Relaxed structures from a DFT study of these cases:
- an O vacancy with added 2 H near the interface of amorphous HfO2 on amorphous InGaZn4O7
- an O vacancy near the interface of amorphous HfO2 on amorphous InGaZn4O7

They can include metastable forms and reference structures, such as a clean host or a free molecule. Learned potentials proposed many of the starting structures, and made any amorphous part.

A periodic cell (Ga11H2Hf40In11O156Zn44, charge +3, net moment 1 μB), relaxed in r2SCAN:
264
Lattice="11 0 0 0 11 0 0 0 26.5684" pbc="T T T"
O 4.413 8.609 0.09
O 2.959 6.473 0.628
O 10.969 7.134 0.568
In 1.516 2.517 0.842
O 6.791 8.99 0.878
O 9.718 9.519 0.874
Zn 0.168 10.798 1.017
Zn 7.296 7.107 1.057
O 6.15 5.543 1.318
Zn 2.829 8.385 1.303
Zn 5.823 1.807 1.462
O 1.328 4.484 1.464
In 7.987 10.551 1.541
O 5.13 10.982 1.534
O 1.829 9.946 1.566
Zn 4.373 5.952 1.933
O 10.841 1.591 1.985
Zn 3.3 0.033 2.211
Zn 10.16 7.973 2.161
O 7.736 1.469 2.268
Zn 5.552 9.188 2.422
O 2.578 1.835 2.527
O 5.282 3.267 2.608
O 8.841 4.107 2.612
Ga 9.264 2.347 2.693
Zn 6.861 4.314 2.671
O 8.408 7.263 2.721
O 4.285 7.821 2.776
Zn 1.441 5.202 3.195
O 7.023 9.988 3.58
Zn 0.909 1.79 3.704
O 3.386 5.478 3.672
O 0.066 6.459 3.742
In 3.65 3.207 3.797
O 10.199 9.141 3.942
In 8.968 5.686 4.013
O 3.92 10.492 4.076
Zn 8.131 8.624 4.318
Ga 3.716 7.195 4.419
Zn 5.711 0.159 4.455
O 9.861 1.819 4.462
O 1.625 3.504 4.474
O 7.038 4.812 4.61
O 2.152 8.262 4.676
Ga 0.334 7.938 4.819
Zn 9.99 10.888 4.775
O 1.167 0.253 5.115
O 4.926 2.002 5.06
Ga 2.638 9.993 5.218
Zn 6.253 3.317 5.455
O 8.126 7.171 5.57
Zn 0.846 4.655 5.817
O 9.882 4.873 5.784
Zn 9.293 3.015 5.932
O 4.853 7.324 5.854
Zn 6.418 6.096 6.031
O 8.898 10.385 6.291
O 5.908 10.789 6.465
O 10.978 7.933 6.632
Ga 1.08 1.263 6.664
O 7.627 2.357 6.749
Zn 4.601 1.292 6.824
O 0.249 2.905 6.917
O 5.273 4.51 6.851
O 1.952 5.877 6.876
Zn 5.195 8.951 6.929
Ga 7.595 0.436 7.028
O 3.09 9.473 6.977
In 9.312 6.508 7.148
O 2.75 1.18 7.425
Zn 3.789 5.489 7.518
Zn 10.174 9.507 7.56
Zn 1.947 7.777 7.686
H 10.834 2.894 7.843
O 0.108 0.251 7.853
O 7.51 5.565 7.946
In 6.523 3.667 8.417
O 5.152 2.062 8.541
Zn 1.127 5.001 8.5
O 6.173 8.416 8.539
Ga 2.514 10.551 8.528
O 10.383 5.502 8.697
O 7.625 0.216 8.856
O 9.27 8.133 8.889
O 2.71 4.221 9.037
O 3.519 7.012 8.993
O 1.352 9.145 9.021
Zn 3.264 2.383 9.239
O 10.237 2.624 9.253
O 4.108 10.477 9.525
Zn 5.747 0.575 9.62
Ga 0.124 1.034 9.554
In 6.625 6.513 9.584
Zn 4.546 8.556 9.831
O 1.912 0.935 9.912
H 10.37 3.373 9.854
O 5.364 4.887 10.034
Ga 9.886 6.675 10.013
In 7.655 9.353 9.97
O 7.305 3.074 10.405
O 10.003 0.003 10.512
Zn 8.208 1.345 10.583
In 3.373 5.566 10.564
In 0.131 9.168 10.742
O 8.393 6.051 10.894
O 0.351 7.066 11.029
O 3.945 2.204 11.145
O 6.321 7.96 11.052
O 6.774 10.997 11.237
Zn 5.56 3.36 11.404
Zn 8.47 4.209 11.521
In 3.341 0.105 11.551
O 9.046 8.877 11.561
O 4.119 9.111 11.784
O 2.017 4.718 12.06
O 1.547 9.983 12.06
Zn 2.466 2.827 12.231
O 3.943 6.548 12.325
Zn 2.522 8.278 12.426
Zn 9.264 10.686 12.405
O 8.97 1.629 12.506
Zn 10.494 2.893 12.526
Zn 8.338 7.356 12.547
Zn 0.529 5.894 12.688
Ga 5.242 7.858 12.663
O 0.995 1.775 12.976
Zn 6.292 10.984 13.132
O 5.153 3.977 13.208
O 4.332 0.5 13.408
O 8.209 4.173 13.447
O 6.674 7.022 13.524
Zn 3.467 5.074 13.616
O 9.796 6.562 13.714
O 1.519 7.332 13.681
Zn 0.987 10.876 13.81
Zn 6.498 5.081 13.945
O 10.211 9.938 13.91
O 6.611 1.751 14.022
Ga 8.287 2.41 14.202
O 2.975 2.997 14.224
O 7.194 9.654 14.252
O 10.778 3.987 14.391
Zn 10.795 8.131 14.381
O 4.575 8.31 14.554
Hf 4.838 2.296 14.74
Zn 4.101 10.262 14.94
Hf 1.172 2.661 15.023
O 2.193 9.731 14.953
Hf 9.304 5.202 15.236
O 9.44 1.414 15.287
O 3.055 5.711 15.418
Hf 8.792 10.279 15.43
Hf 2.601 7.687 15.456
Hf 6.578 7.83 15.549
O 7.329 5.83 15.62
O 1.05 0.851 15.652
O 8.229 3.571 16.013
O 4.712 0.776 16.137
O 5.095 3.802 16.057
O 0.702 7.745 16.141
O 8.52 8.265 16.061
O 7.544 0.438 16.528
O 10.35 9.86 16.638
O 1.875 3.356 16.765
O 5.378 6.633 16.927
O 9.817 5.914 17.003
O 5.884 9.156 16.96
Hf 1.374 10.277 16.957
Hf 3.399 4.701 17.178
O 2.987 8.828 17.155
Hf 8.787 1.988 17.288
Hf 6.649 4.71 17.362
Hf 10.204 7.902 17.516
Hf 5.879 0.127 17.686
O 2.032 0.722 18.122
O 10.256 3.449 18.053
Hf 4.535 7.971 18.185
O 10.271 0.94 18.275
O 7.335 2.987 18.31
O 2.996 6.324 18.31
Hf 0.955 2.313 18.513
O 4.946 4.366 18.501
O 7.73 5.871 18.682
O 0.523 9.231 18.673
O 7.602 0.449 18.944
O 8.813 8.684 18.883
O 4.806 9.922 18.993
O 2.357 3.872 19.149
O 0.169 6.63 19.12
O 5.174 1.556 19.212
Hf 9.589 5.088 19.152
Hf 9.377 10.614 19.605
O 5.653 7.422 19.819
Hf 4.234 3.302 20.086
Hf 1.807 5.696 20.085
Hf 7.254 2.062 20.35
Hf 7.696 7.694 20.26
O 8.676 3.672 20.414
O 0.665 2.055 20.498
Hf 1.19 8.927 20.499
Hf 4.429 0.049 20.575
O 2.463 10.435 20.622
O 10.961 4.677 20.749
O 2.732 7.575 20.655
O 9.025 1.168 20.85
O 8.987 6.405 20.919
O 5.928 3.49 21.105
O 10.899 10.422 21.051
O 3.4 1.763 21.174
O 3.535 4.98 21.205
O 8.375 9.541 21.254
O 6.234 0.552 21.424
Hf 10.053 2.78 21.584
Hf 4.717 7.406 21.676
Hf 1.634 0.859 21.874
O 4.758 9.477 21.867
O 10.981 7.979 22.032
O 6.749 7.993 22.132
O 1.399 5.916 22.32
Hf 10.197 5.919 22.474
O 5.744 5.917 22.646
O 7.839 2.557 22.665
Hf 6.648 10.035 22.688
O 1.68 3.143 22.888
Hf 9.944 9.897 22.865
O 10.861 1.164 22.975
Hf 6.534 4.101 22.991
O 1.583 9.708 22.97
Hf 2.888 4.599 23.128
O 10.296 3.967 23.232
O 8.273 5.5 23.438
O 3.591 7.361 23.362
Hf 1.551 7.684 23.464
O 8.317 10.905 23.542
O 4.606 3.495 23.626
O 2.48 0.95 23.758
O 8.871 8.281 23.766
Hf 7.13 7.102 24.084
O 5.723 0.624 24.227
Hf 0.484 2.491 24.529
O 10.964 6.732 24.49
O 6.088 8.919 24.475
Hf 7.753 1.517 24.634
O 2.447 5.697 24.81
O 10.785 9.712 24.764
Hf 4.085 1.884 24.857
Zn 9.113 4.175 24.923
O 7.173 3.583 24.977
Hf 1.859 10.436 24.968
O 9.53 2.108 25.141
O 5.629 6.123 25.249
O 2.144 8.424 25.289
Hf 3.934 7.149 25.433
O 2.372 2.948 25.534
Hf 9.861 8.117 25.644
O 3.66 0.036 25.795
O 10.954 4.136 25.761
O 8.203 7.016 25.898
O 0.85 0.893 26.039
Hf 5.56 10.197 26.03
O 7.274 0.393 26.287
Zn 5.904 4.403 26.262
O 5.08 2.627 26.41
Hf 1.091 5.659 26.385

A periodic cell (Ga11H2Hf40In11O156Zn44, charge +4), relaxed in r2SCAN:
264
Lattice="11 0 0 0 11 0 0 0 26.5684" pbc="T T T"
O 4.443 8.594 0.083
O 2.995 6.442 0.616
O 10.99 7.12 0.568
In 1.513 2.527 0.845
O 6.809 8.969 0.891
O 9.729 9.496 0.893
Zn 0.148 10.804 1.028
Zn 7.327 7.092 1.073
O 6.167 5.536 1.302
Zn 2.862 8.36 1.321
O 1.889 9.974 1.326
Zn 5.857 1.779 1.471
O 1.341 4.483 1.478
O 5.168 10.953 1.541
In 7.998 10.517 1.589
Zn 4.395 5.928 1.95
O 10.841 1.571 2.01
Zn 3.317 0.019 2.159
Zn 10.164 7.93 2.178
O 7.749 1.429 2.328
Zn 5.562 9.13 2.443
O 2.604 1.817 2.49
O 5.299 3.258 2.572
O 8.859 4.074 2.599
Zn 6.887 4.291 2.635
O 8.412 7.24 2.74
Ga 9.273 2.318 2.763
O 4.249 7.801 2.775
Zn 1.448 5.161 3.232
O 7.019 9.936 3.595
Zn 0.945 1.768 3.683
O 3.405 5.441 3.654
O 0.069 6.451 3.692
In 3.68 3.179 3.772
O 10.207 9.126 3.942
In 8.984 5.65 4.006
O 3.904 10.522 4.052
Zn 5.716 0.124 4.429
Ga 3.652 7.155 4.438
Zn 8.163 8.626 4.396
O 9.887 1.803 4.528
O 1.667 3.457 4.478
O 7.044 4.782 4.576
O 2.139 8.304 4.578
Ga 0.351 7.908 4.794
Zn 10.032 10.866 4.815
O 4.991 1.979 5.029
O 1.169 0.259 5.093
Ga 2.629 10.001 5.197
Zn 6.353 3.252 5.41
O 8.106 7.122 5.587
O 4.912 7.368 5.749
O 9.907 4.858 5.762
Zn 0.893 4.656 5.864
Zn 6.374 6.081 5.922
Zn 9.451 2.981 6.08
O 8.859 10.241 6.249
O 2.121 5.98 6.523
O 5.907 10.758 6.48
Ga 1.077 1.418 6.56
O 10.996 7.893 6.601
Zn 4.588 1.259 6.764
O 7.691 2.307 6.784
O 5.285 4.47 6.797
Zn 5.15 8.921 6.889
Ga 7.627 0.373 6.986
O 0.355 3.031 7.014
O 3.067 9.442 6.953
In 9.329 6.462 7.123
O 2.733 1.149 7.338
Zn 3.605 5.143 7.302
Zn 10.265 9.488 7.536
O 10.869 0.459 7.632
Zn 1.875 7.639 7.652
O 7.557 5.457 8.001
In 6.496 3.616 8.354
Ga 2.448 10.547 8.434
O 5.128 2.021 8.513
Zn 0.763 4.171 8.617
O 10.564 5.613 8.61
O 6.037 8.358 8.586
O 7.624 0.141 8.836
O 9.212 8.079 8.84
O 1.075 9.295 8.844
O 2.647 4.18 8.914
O 3.271 7.136 9.075
Zn 3.244 2.348 9.184
Ga 0.074 1.176 9.281
Zn 5.7 0.459 9.478
H 9.736 3.199 9.507
O 3.999 10.472 9.496
In 6.619 6.445 9.552
O 1.828 0.971 9.784
Zn 4.406 8.546 9.782
O 10.589 2.921 9.876
Ga 9.986 6.688 9.943
In 7.609 9.253 9.866
O 5.299 4.855 9.987
O 7.311 2.995 10.368
In 3.249 5.579 10.44
O 10.073 0.241 10.506
Zn 8.046 1.188 10.63
In 0.1 9.305 10.732
O 8.538 5.949 10.861
O 0.367 7.204 11.03
O 3.867 2.213 11.128
O 6.521 7.818 11.106
O 6.619 10.899 11.183
Zn 5.462 3.377 11.344
O 9.068 8.89 11.439
In 3.373 0.118 11.515
Zn 8.276 4.182 11.512
O 4.215 9.106 11.74
Zn 10.559 1.38 12.028
O 1.961 4.77 12.002
O 1.604 10.01 12.025
Zn 2.409 2.901 12.208
O 3.956 6.538 12.241
Zn 2.59 8.267 12.349
Zn 8.343 7.276 12.416
O 8.758 1.355 12.555
Zn 0.582 6.046 12.643
Ga 5.297 7.808 12.613
Zn 8.702 10.305 12.659
O 1.039 1.751 13.001
Zn 6.199 0.121 13.102
O 5.178 3.992 13.185
O 4.289 0.528 13.416
O 8.38 4.111 13.406
O 6.722 7.006 13.546
H 10.352 3.969 13.645
Zn 3.487 5.11 13.565
O 9.81 6.58 13.691
O 1.584 7.404 13.67
Zn 6.564 5.038 13.921
O 10.256 9.938 13.884
Zn 1.08 10.756 13.861
O 6.606 1.838 14.076
O 7.37 9.848 14.07
Ga 8.34 2.368 14.198
O 2.935 3.025 14.203
O 10.866 4.183 14.442
Zn 10.815 8.131 14.394
O 4.671 8.324 14.531
Hf 4.808 2.327 14.753
Hf 1.15 2.61 15.024
O 2.269 9.694 14.995
Zn 4.162 10.252 14.956
O 9.616 1.519 15.275
Hf 9.258 5.359 15.34
O 3.111 5.707 15.388
Hf 2.609 7.665 15.486
Hf 8.901 10.269 15.486
O 1.181 0.811 15.644
O 7.299 5.807 15.628
Hf 6.547 7.801 15.57
O 8.325 3.628 16.009
O 8.538 8.276 15.978
O 4.759 0.787 16.129
O 5.083 3.813 16.063
O 0.719 7.601 16.121
O 7.653 0.474 16.503
O 10.488 9.816 16.613
O 1.832 3.372 16.73
O 5.413 6.673 16.934
O 5.93 9.197 16.924
Hf 1.488 10.315 17.028
O 9.8 5.956 17.101
Hf 3.386 4.699 17.172
O 3.016 8.84 17.178
Hf 8.862 2.046 17.289
Hf 6.645 4.69 17.413
Hf 10.321 7.916 17.591
Hf 5.945 0.156 17.687
O 10.277 3.473 18.085
O 2.111 0.788 18.154
O 10.322 0.934 18.245
Hf 4.562 7.986 18.211
O 7.349 2.963 18.289
O 3.027 6.345 18.267
O 4.94 4.374 18.5
Hf 0.972 2.342 18.556
O 7.709 5.832 18.7
O 0.608 9.254 18.693
O 7.632 0.437 18.946
O 8.86 8.691 18.859
O 4.846 9.95 18.965
O 2.373 3.893 19.127
O 5.209 1.565 19.208
Hf 9.586 5.11 19.21
O 0.22 6.678 19.152
Hf 9.411 10.628 19.628
O 5.697 7.46 19.824
Hf 4.255 3.299 20.101
Hf 1.832 5.698 20.12
Hf 7.731 7.747 20.292
Hf 7.273 2.058 20.364
O 8.695 3.677 20.412
O 0.686 2.06 20.517
Hf 1.235 8.925 20.543
Hf 4.457 0.055 20.571
O 2.789 7.576 20.637
O 2.498 10.439 20.645
O 9.058 1.184 20.836
O 10.987 4.69 20.755
O 9.015 6.43 20.919
O 5.954 3.496 21.097
O 10.932 10.425 21.065
O 3.43 1.763 21.186
O 3.55 4.961 21.206
O 8.414 9.553 21.238
O 6.258 0.564 21.424
Hf 10.07 2.791 21.614
Hf 4.756 7.422 21.691
Hf 1.661 0.859 21.911
O 4.786 9.493 21.866
O 0.019 7.978 22.044
O 6.781 8.022 22.15
O 1.438 5.918 22.316
Hf 10.214 5.943 22.513
O 7.875 2.566 22.648
O 5.786 5.921 22.615
Hf 6.656 10.067 22.729
O 1.708 3.125 22.882
Hf 9.992 9.895 22.899
O 10.873 1.175 22.97
Hf 6.57 4.107 22.995
O 1.599 9.705 23.001
Hf 2.912 4.582 23.14
O 10.329 3.987 23.243
O 8.3 5.507 23.431
O 3.63 7.37 23.367
Hf 1.589 7.677 23.489
O 8.354 10.91 23.542
O 4.64 3.491 23.62
O 2.46 0.943 23.809
O 8.919 8.273 23.764
Hf 7.163 7.108 24.094
O 5.773 0.601 24.209
Hf 0.529 2.47 24.54
O 10.985 6.724 24.489
O 6.128 8.916 24.487
Hf 7.781 1.51 24.663
O 2.463 5.698 24.796
O 10.809 9.721 24.801
Hf 4.114 1.883 24.866
Zn 9.159 4.16 24.94
O 7.221 3.583 24.971
O 9.565 2.102 25.133
Hf 1.893 10.42 25.06
O 5.662 6.101 25.221
O 2.167 8.394 25.306
Hf 3.969 7.129 25.442
O 2.426 2.954 25.541
Hf 9.887 8.115 25.67
O 3.719 0.04 25.793
O 0.004 4.114 25.768
O 8.225 7.018 25.902
O 0.861 0.916 26.055
Hf 5.601 10.182 26.056
O 7.321 0.381 26.307
Zn 5.943 4.391 26.261
O 5.156 2.594 26.388
Hf 1.126 5.653 26.4

A periodic cell (Ga11H2Hf40In11O156Zn44, charge +4), relaxed in r2SCAN:
264
Lattice="11 0 0 0 11 0 0 0 26.5684" pbc="T T T"
O 4.419 8.578 0.132
O 10.987 7.15 0.619
O 2.94 6.412 0.691
In 1.488 2.516 0.812
O 6.808 8.951 0.895
O 9.678 9.549 0.862
Zn 0.154 10.786 0.991
Zn 7.361 7.069 1.093
O 6.221 5.497 1.298
Zn 2.837 8.345 1.332
O 1.224 4.464 1.414
Zn 5.761 1.825 1.512
O 1.845 9.937 1.51
In 7.937 10.553 1.604
O 5.164 10.961 1.57
Zn 4.431 5.797 1.938
O 10.799 1.557 1.984
Zn 10.079 8.066 2.141
Zn 3.313 0.006 2.195
O 7.685 1.456 2.395
Zn 5.555 9.072 2.43
O 2.575 1.854 2.503
O 5.152 3.377 2.549
O 8.845 4.042 2.661
Zn 6.868 4.242 2.659
Ga 9.256 2.287 2.827
O 8.471 7.188 2.757
O 4.314 7.663 2.781
Zn 1.565 5.517 2.863
Zn 0.935 1.58 3.599
O 7.023 9.876 3.583
O 3.298 5.354 3.746
In 3.631 3.112 3.881
O 10.25 9.052 3.948
O 0.199 6.182 4.01
O 3.931 10.4 4.038
In 8.951 5.608 4.067
Zn 5.723 0.063 4.404
Ga 3.728 7.106 4.439
Zn 8.196 8.668 4.508
O 9.932 1.78 4.571
O 7.008 4.766 4.591
O 2.178 8.186 4.601
Ga 0.373 7.861 4.809
O 1.215 0.153 4.965
O 5.04 1.916 4.977
O 1.694 3.003 5.027
Zn 10.156 10.831 4.973
Ga 2.632 9.929 5.188
Zn 6.404 3.189 5.419
Zn 0.813 4.779 5.477
O 8.139 7.073 5.592
O 4.872 7.256 5.847
O 9.871 4.748 5.866
Zn 6.401 6.022 6.026
Zn 9.449 2.883 6.195
O 8.765 10.136 6.169
Ga 1.191 1.615 6.312
O 5.846 10.681 6.452
O 0.007 7.872 6.605
Zn 4.612 1.253 6.743
O 7.659 2.228 6.766
O 5.28 4.358 6.757
O 1.936 5.74 6.755
Ga 7.564 0.296 6.943
Zn 5.073 8.877 6.935
O 3.012 9.373 6.969
O 2.747 1.129 7.187
Zn 3.58 4.926 7.197
In 9.307 6.444 7.183
O 10.926 0.436 7.252
O 0.174 2.892 7.538
Zn 10.243 9.505 7.492
Zn 1.787 7.64 7.653
O 7.463 5.508 7.977
Zn 0.916 4.588 8.267
Ga 2.35 10.645 8.349
In 6.473 3.623 8.405
O 5.077 2.038 8.492
O 10.608 5.849 8.708
O 5.848 8.3 8.684
O 7.511 0.113 8.776
Ga 0.026 1.486 8.804
O 9.071 8.162 8.758
O 0.951 9.431 8.753
O 2.703 4.194 8.9
Zn 3.192 2.35 9.204
O 2.79 7.258 9.389
Zn 5.615 0.492 9.477
O 3.872 10.514 9.495
O 1.673 1.099 9.582
In 6.654 6.461 9.66
Zn 4.204 8.562 9.766
In 7.501 9.309 9.88
O 5.288 4.9 9.987
Ga 9.938 6.97 9.978
O 10.017 0.698 10.141
H 1.246 7.437 10.184
O 7.309 3.073 10.372
Zn 8.056 1.261 10.542
In 3.242 5.516 10.487
In 0.053 9.812 10.591
O 10.445 3.454 10.719
O 0.502 7.586 10.838
O 8.572 6.088 10.863
H 0.213 4.019 10.963
O 3.87 2.209 11.124
O 6.563 10.979 11.141
O 6.57 7.887 11.209
Zn 5.548 3.371 11.347
O 9.16 9.06 11.291
Zn 8.713 4.181 11.357
In 3.426 0.112 11.565
O 4.074 9.009 11.729
Zn 10.623 1.812 11.773
O 1.72 4.692 11.786
O 1.57 10.144 11.969
Zn 2.427 2.928 12.21
Zn 2.338 8.288 12.22
O 3.956 6.399 12.295
O 8.859 1.325 12.453
Zn 8.273 7.333 12.454
Ga 5.198 7.779 12.643
Zn 8.815 10.368 12.649
O 1.036 1.769 13.01
Zn 6.265 0.118 13.084
Zn 0.642 5.622 13.138
O 5.292 3.938 13.188
O 8.431 4.107 13.34
O 4.348 0.519 13.419
O 6.644 6.986 13.565
O 1.532 7.326 13.6
Zn 3.742 5.077 13.73
O 9.732 6.623 13.674
Zn 6.718 5.005 13.856
O 10.28 9.933 13.899
Zn 1.012 10.893 13.851
Ga 8.421 2.352 14.015
O 7.432 9.83 13.991
O 6.679 1.802 14.089
O 3.004 3.105 14.156
Zn 10.8 8.124 14.32
O 4.642 8.329 14.523
O 0.054 4.334 14.561
Hf 4.877 2.314 14.738
O 2.238 9.755 14.915
Hf 1.192 2.715 14.986
Zn 4.16 10.259 14.966
O 9.551 1.513 15.229
Hf 9.364 5.271 15.281
O 3.137 5.762 15.433
Hf 2.606 7.716 15.384
Hf 8.882 10.264 15.477
O 7.351 5.803 15.608
Hf 6.564 7.741 15.576
O 1.121 0.9 15.686
O 8.331 3.665 16.043
O 5.102 3.821 16.032
O 8.502 8.307 16.018
O 4.778 0.784 16.12
O 0.721 7.667 16.065
O 7.668 0.432 16.561
O 10.457 9.845 16.631
O 1.962 3.339 16.743
O 5.905 9.165 16.911
O 5.44 6.619 16.954
Hf 1.468 10.316 16.965
O 9.829 5.968 17.067
O 3.028 8.811 17.095
Hf 8.886 2.059 17.208
Hf 3.433 4.711 17.196
Hf 6.698 4.657 17.354
Hf 10.323 7.909 17.549
Hf 5.94 0.115 17.691
O 10.323 3.477 18.03
O 2.102 0.734 18.158
O 7.346 2.869 18.249
Hf 4.558 7.965 18.185
O 10.286 0.946 18.264
O 3.062 6.333 18.359
Hf 1 2.32 18.51
O 4.977 4.317 18.488
O 0.656 9.216 18.642
O 7.733 5.782 18.677
O 8.894 8.648 18.887
O 7.552 0.298 19.026
O 4.806 9.917 18.957
O 2.38 3.877 19.149
O 5.202 1.533 19.214
Hf 9.614 5.097 19.16
O 0.235 6.664 19.152
Hf 9.386 10.612 19.597
O 5.694 7.446 19.825
Hf 4.262 3.277 20.085
Hf 1.843 5.682 20.123
Hf 7.263 2.012 20.324
Hf 7.731 7.722 20.292
O 8.705 3.628 20.35
O 0.677 2.044 20.488
Hf 1.213 8.897 20.505
Hf 4.448 0.026 20.566
O 2.487 10.405 20.641
O 2.755 7.554 20.72
O 9.035 1.14 20.841
O 10.977 4.682 20.756
O 9.001 6.388 20.913
O 10.917 10.385 21.042
O 5.964 3.462 21.088
O 3.419 1.739 21.163
O 3.569 4.95 21.221
O 8.405 9.518 21.263
O 6.232 0.551 21.453
Hf 10.05 2.762 21.575
Hf 4.752 7.385 21.691
Hf 1.653 0.846 21.866
O 4.783 9.457 21.862
O 0.008 7.941 22.047
O 6.775 7.986 22.163
O 1.433 5.878 22.347
Hf 10.221 5.905 22.475
O 5.782 5.891 22.649
O 7.899 2.551 22.65
Hf 6.644 10.037 22.721
O 1.715 3.106 22.87
Hf 9.97 9.875 22.871
O 10.876 1.139 22.957
Hf 6.568 4.069 22.975
O 1.598 9.675 22.988
Hf 2.923 4.554 23.142
O 10.328 3.945 23.218
O 8.309 5.485 23.439
O 3.647 7.357 23.397
Hf 1.602 7.659 23.462
O 8.34 10.883 23.548
O 4.643 3.451 23.617
O 2.486 0.917 23.767
O 8.91 8.256 23.78
Hf 7.155 7.08 24.1
O 5.756 0.579 24.233
Hf 0.512 2.457 24.503
O 0.006 6.716 24.529
O 6.112 8.895 24.505
Hf 7.781 1.486 24.656
O 2.49 5.67 24.822
O 10.803 9.714 24.784
Hf 4.108 1.85 24.859
Zn 9.137 4.142 24.9
O 7.202 3.552 24.96
Hf 1.881 10.403 24.99
O 9.562 2.079 25.133
O 5.648 6.101 25.257
O 2.16 8.382 25.307
O 2.401 2.925 25.517
Hf 3.956 7.116 25.467
O 10.981 4.114 25.724
Hf 9.876 8.12 25.658
O 3.691 0.007 25.803
O 8.23 7.001 25.91
O 0.871 0.884 26.043
Hf 5.589 10.165 26.058
Zn 5.949 4.371 26.246
O 7.294 0.382 26.317
Hf 1.062 5.676 26.316
O 5.117 2.593 26.4
